Relaxed crystal structures

CaLaMo2O7 (C2/c), relaxed in r2SCAN+U:
{"group": "C2/c", "cell": {"a": 10.492, "b": 10.426, "c": 7.334, "beta": 134.3}, "sites": [["Ca", "4a", 0, 0, 0], ["La", "4c", 0.25, 0.25, 0], ["Mo", "4b", 0, 0.5, 0], ["Mo", "4d", 0.25, 0.25, 0.5], ["O", "4e", 0, 0.1835, 0.25], ["O", "4e", 0, 0.5784, 0.25], ["O", "4e", 0, 0.877, 0.25], ["O", "8f", 0.2022, 0.3695, 0.6447], ["O", "8f", 0.2048, 0.3805, 0.2566]]}

LaThMo2O7 (Imma), relaxed in r2SCAN+U:
{"group": "Imma", "cell": {"a": 7.502, "b": 7.564, "c": 10.602}, "sites": [["La", "4a", 0, 0, 0], ["Th", "4c", 0.25, 0.25, 0.25], ["Mo", "4b", 0, 0, 0.5], ["Mo", "4d", 0.25, 0.25, 0.75], ["O", "4e", 0, 0.25, 0.1325], ["O", "4e", 0, 0.25, 0.4101], ["O", "4e", 0, 0.25, 0.848], ["O", "16j", 0.2022, 0.0265, 0.6281]]}

PbMoO3 (Fd-3m), relaxed in r2SCAN+U:
{"group": "Fd-3m", "origin": 2, "cell": {"a": 10.467}, "sites": [["Pb", "16d", 0.5, 0.5, 0.5], ["Mo", "16c", 0, 0, 0], ["O", "48f", 0.3203, 0.125, 0.125]]}

Ac2Mo2O7 (I41/a), relaxed in r2SCAN+U:
{"group": "I4_1/a", "origin": 2, "cell": {"a": 7.652, "c": 10.838}, "sites": [["Ac", "8c", 0, 0, 0], ["Mo", "8d", 0, 0, 0.5], ["O", "4a", 0, 0.25, 0.125], ["O", "8e", 0, 0.25, 0.4264], ["O", "16f", 0.201, 0.0495, 0.6315]]}

Bi2Mo2O7 (Cc), relaxed in r2SCAN+U:
{"group": "Cc", "cell": {"a": 10.608, "b": 10.622, "c": 7.508, "beta": 134.67}, "sites": [["Bi", "4a", 0, 0.0162, 0], ["Bi", "4a", 0.1953, 0.277, 0.9402], ["Mo", "4a", 0.217, 0.2545, 0.445], ["Mo", "4a", 0.4613, 0.0079, 0.9389], ["O", "4a", 0.149, 0.3563, 0.5811], ["O", "4a", 0.1663, 0.377, 0.1796], ["O", "4a", 0.2541, 0.1233, 0.2795], ["O", "4a", 0.2604, 0.1115, 0.675], ["O", "4a", 0.4632, 0.3228, 0.668], ["O", "4a", 0.4753, 0.3712, 0.2309], ["O", "4a", 0.4881, 0.0695, 0.2139]]}

CrMoO4 (I41md), relaxed in HSE06:
{"group": "I4_1md", "cell": {"a": 6.398, "c": 6.157}, "sites": [["Cr", "4a", 0, 0, 0], ["Mo", "4a", 0, 0, 0.5189], ["O", "8b", 0, 0.3078, 0.0011], ["O", "8b", 0, 0.2926, 0.4872]]}

CrMo2O6 (Pnnm), relaxed in r2SCAN+U:
{"group": "Pnnm", "cell": {"a": 13.71, "b": 4.579, "c": 3.126}, "sites": [["Cr", "2a", 0, 0, 0], ["Mo", "4g", 0.339, 0.0069, 0], ["O", "4g", 0.0999, 0.3043, 0], ["O", "4g", 0.4348, 0.3077, 0], ["O", "4g", 0.7676, 0.2978, 0]]}

CrMo2O6 (P21/c), relaxed in r2SCAN+U:
{"group": "P2_1/c", "cell": {"a": 5.139, "b": 13.793, "c": 5.53, "beta": 91.09}, "sites": [["Cr", "4e", 0.2456, 0.0005, 0.359], ["Mo", "4e", 0.2408, 0.164, 0.8361], ["Mo", "4e", 0.2569, 0.6576, 0.3409], ["O", "4e", 0.0714, 0.0894, 0.1192], ["O", "4e", 0.0814, 0.0738, 0.6154], ["O", "4e", 0.1024, 0.7445, 0.6458], ["O", "4e", 0.4053, 0.2369, 0.129], ["O", "4e", 0.4073, 0.5893, 0.6142], ["O", "4e", 0.4216, 0.5762, 0.1128]]}
